Relaxed point defects in Cs2Cd3S4 (Ibam)

Each is one defect in a periodic cell, named by the atoms that it adds and removes. Nearby atoms may have rearranged, and its site needn't be the most stable one. Unless it was free, the lattice is the bulk crystal's, which may come from another functional.

One Cd vacancy (Cd23Cs16S32), relaxed in r2SCAN:
71
Lattice="-12.4282 0 0 -15.5353 -12.0343 -7.1724 15.5353 -12.0343 7.1724" pbc="T T T"
S -23.335 -13.502 -5.053
S -20.167 -10.561 -5.059
S -16.301 -12.779 -4.81
S -14.782 -11.31 -4.807
Cd -9.328 -12.024 -3.653
Cd -9.342 -8.985 -3.67
Cd -18.628 -17.546 -3.637
Cd -12.417 -17.517 -3.602
Cd -9.315 -15.065 -3.645
Cd -18.663 -6.548 -3.593
Cd -12.435 -6.536 -3.647
Cd -12.619 -12.337 -3.457
Cd -18.463 -11.735 -3.461
Cd -15.244 -14.82 -3.419
Cd -15.823 -9.27 -3.406
S -10.982 -10.569 -2.36
S -7.685 -13.475 -2.339
S -16.853 -16.481 -2.223
S -14.206 -7.6 -2.224
S -13.755 -19.319 -2.13
S -7.487 -19.341 -2.125
S -10.583 -16.66 -2.114
S -8.078 -7.413 -2.12
S -4.88 -4.756 -2.126
S -11.165 -4.737 -2.126
S -13.826 -13.652 -1.758
S -4.809 -10.451 -1.753
Cs -1.647 -22.43 -0.158
Cs -10.796 -1.64 -0.167
Cs -7.675 -22.529 -0.056
Cs -10.741 -19.572 -0.053
Cs -4.499 -19.54 -0.08
Cs -1.707 -4.558 -0.104
Cs -7.568 -16.404 -0.035
Cs -10.809 -13.584 0.003
Cs -4.587 -13.521 -0.035
Cs -1.611 -10.562 -0.04
Cs -7.841 -10.489 0.004
Cs -11.067 -7.636 0.005
Cs -7.917 -4.49 -0.041
Cs -4.737 -1.546 -0.041
Cs -1.385 -16.533 0.105
Cs -4.831 -7.575 0.072
S -7.537 -19.427 1.986
S -4.888 -4.611 2.023
S -1.342 -19.605 2.123
S -4.417 -16.734 2.099
S 1.752 -16.747 2.094
S -1.749 -7.332 2.09
S 4.413 -7.333 2.097
S 1.336 -4.488 2.096
S -1.575 -13.54 2.203
S 4.617 -13.532 2.21
S 1.589 -10.552 2.197
S -4.628 -10.528 2.213
Cd -0.008 -17.825 3.562
Cd 6.188 -17.647 3.553
Cd -3.085 -15.152 3.594
Cd 3.048 -15.142 3.582
Cd -0.001 -12.052 3.606
Cd -3.106 -12.042 3.58
Cd 3.107 -12.034 3.625
Cd 6.217 -12.023 3.606
Cd -3.062 -8.932 3.578
Cd 3.098 -8.921 3.591
Cd 6.234 -6.413 3.563
Cd 0.011 -6.258 3.553
S 7.818 -13.54 5.022
S 10.834 -10.55 5.031
S 4.619 -10.527 5.049
S 1.587 -13.53 5.062
